Relaxed structures: La2AsSe

In La2AsSe, one As atom in 8 was replaced by Sn or Sb. All runs used one cell of 32 atoms, in which the atoms and the lattice relaxed.

La2AsSe (I41/amd), relaxed in HSE06:
{"group": "I4_1/amd", "origin": 2, "cell": {"a": 6.124, "c": 12.273}, "sites": [["As", "4b", 0, 0.25, 0.375], ["La", "8e", 0, 0.25, 0.1294], ["Se", "4a", 0, 0.25, 0.875]]}

Sn substituting for As in La2AsSe (I41/amd), 1 in 8, relaxed in r2SCAN:
{"group": "I-42m", "cell": {"a": 8.735, "c": 24.759}, "sites": [["As", "2b", 0, 0, 0.5], ["As", "4d", 0, 0.5, 0.25], ["As", "8i", 0.2491, 0.2491, 0.3744], ["La", "4e", 0, 0, 0.1266], ["La", "4e", 0, 0, 0.3769], ["La", "8h", 0, 0.5, 0.1271], ["La", "8i", 0.2453, 0.2453, 0.4978], ["La", "8i", 0.2498, 0.2498, 0.2521], ["Se", "4c", 0, 0.5, 0], ["Se", "4e", 0, 0, 0.2515], ["Se", "8i", 0.2494, 0.2494, 0.6255], ["Sn", "2a", 0, 0, 0]]}

Sn substituting for As in La2AsSe (I41/amd), 1 in 8, relaxed in PBEsol:
{"group": "I-42m", "cell": {"a": 8.609, "c": 24.393}, "sites": [["As", "2b", 0, 0, 0.5], ["As", "4d", 0, 0.5, 0.25], ["As", "8i", 0.2494, 0.2494, 0.3745], ["La", "4e", 0, 0, 0.1275], ["La", "4e", 0, 0, 0.3765], ["La", "8h", 0, 0.5, 0.1264], ["La", "8i", 0.2446, 0.2446, 0.4984], ["La", "8i", 0.2498, 0.2498, 0.2516], ["Se", "4c", 0, 0.5, 0], ["Se", "4e", 0, 0, 0.2517], ["Se", "8i", 0.2496, 0.2496, 0.6254], ["Sn", "2a", 0, 0, 0]]}

Sn substituting for As in La2AsSe (I41/amd), 1 in 8, relaxed in HSE06:
{"group": "I-42m", "cell": {"a": 8.701, "c": 24.66}, "sites": [["As", "2b", 0, 0, 0.5], ["As", "4d", 0, 0.5, 0.25], ["As", "8i", 0.2492, 0.2492, 0.3745], ["La", "4e", 0, 0, 0.1266], ["La", "4e", 0, 0, 0.377], ["La", "8h", 0, 0.5, 0.1272], ["La", "8i", 0.2453, 0.2453, 0.4978], ["La", "8i", 0.2498, 0.2498, 0.2522], ["Se", "4c", 0, 0.5, 0], ["Se", "4e", 0, 0, 0.2515], ["Se", "8i", 0.2494, 0.2494, 0.6256], ["Sn", "2a", 0, 0, 0]]}

Sb substituting for As in La2AsSe (I41/amd), 1 in 8, relaxed in r2SCAN:
{"group": "I-42m", "cell": {"a": 8.731, "c": 24.737}, "sites": [["As", "2b", 0, 0, 0.5], ["As", "4d", 0, 0.5, 0.25], ["As", "8i", 0.2498, 0.2498, 0.3747], ["La", "4e", 0, 0, 0.1273], ["La", "4e", 0, 0, 0.3767], ["La", "8h", 0, 0.5, 0.1274], ["La", "8i", 0.2436, 0.2436, 0.4976], ["La", "8i", 0.2499, 0.2499, 0.2521], ["Sb", "2a", 0, 0, 0], ["Se", "4c", 0, 0.5, 0], ["Se", "4e", 0, 0, 0.2515], ["Se", "8i", 0.2499, 0.2499, 0.6252]]}

Sb substituting for As in La2AsSe (I41/amd), 1 in 8, relaxed in PBEsol:
{"group": "I-42m", "cell": {"a": 8.607, "c": 24.375}, "sites": [["As", "2b", 0, 0, 0.5], ["As", "4d", 0, 0.5, 0.25], ["As", "8i", 0.2499, 0.2499, 0.3748], ["La", "4e", 0, 0, 0.1278], ["La", "4e", 0, 0, 0.3764], ["La", "8h", 0, 0.5, 0.1268], ["La", "8i", 0.2437, 0.2437, 0.4982], ["La", "8i", 0.2499, 0.2499, 0.2516], ["Sb", "2a", 0, 0, 0], ["Se", "4c", 0, 0.5, 0], ["Se", "4e", 0, 0, 0.2517], ["Se", "8i", 0.25, 0.25, 0.6251]]}

Sb substituting for As in La2AsSe (I41/amd), 1 in 8, relaxed in HSE06:
{"group": "I-42m", "cell": {"a": 8.695, "c": 24.637}, "sites": [["As", "2b", 0, 0, 0.5], ["As", "4d", 0, 0.5, 0.25], ["As", "8i", 0.2499, 0.2499, 0.3747], ["La", "4e", 0, 0, 0.1273], ["La", "4e", 0, 0, 0.3768], ["La", "8h", 0, 0.5, 0.1275], ["La", "8i", 0.2436, 0.2436, 0.4974], ["La", "8i", 0.2498, 0.2498, 0.2522], ["Sb", "2a", 0, 0, 0], ["Se", "4c", 0, 0.5, 0], ["Se", "4e", 0, 0, 0.2516], ["Se", "8i", 0.25, 0.25, 0.6252]]}
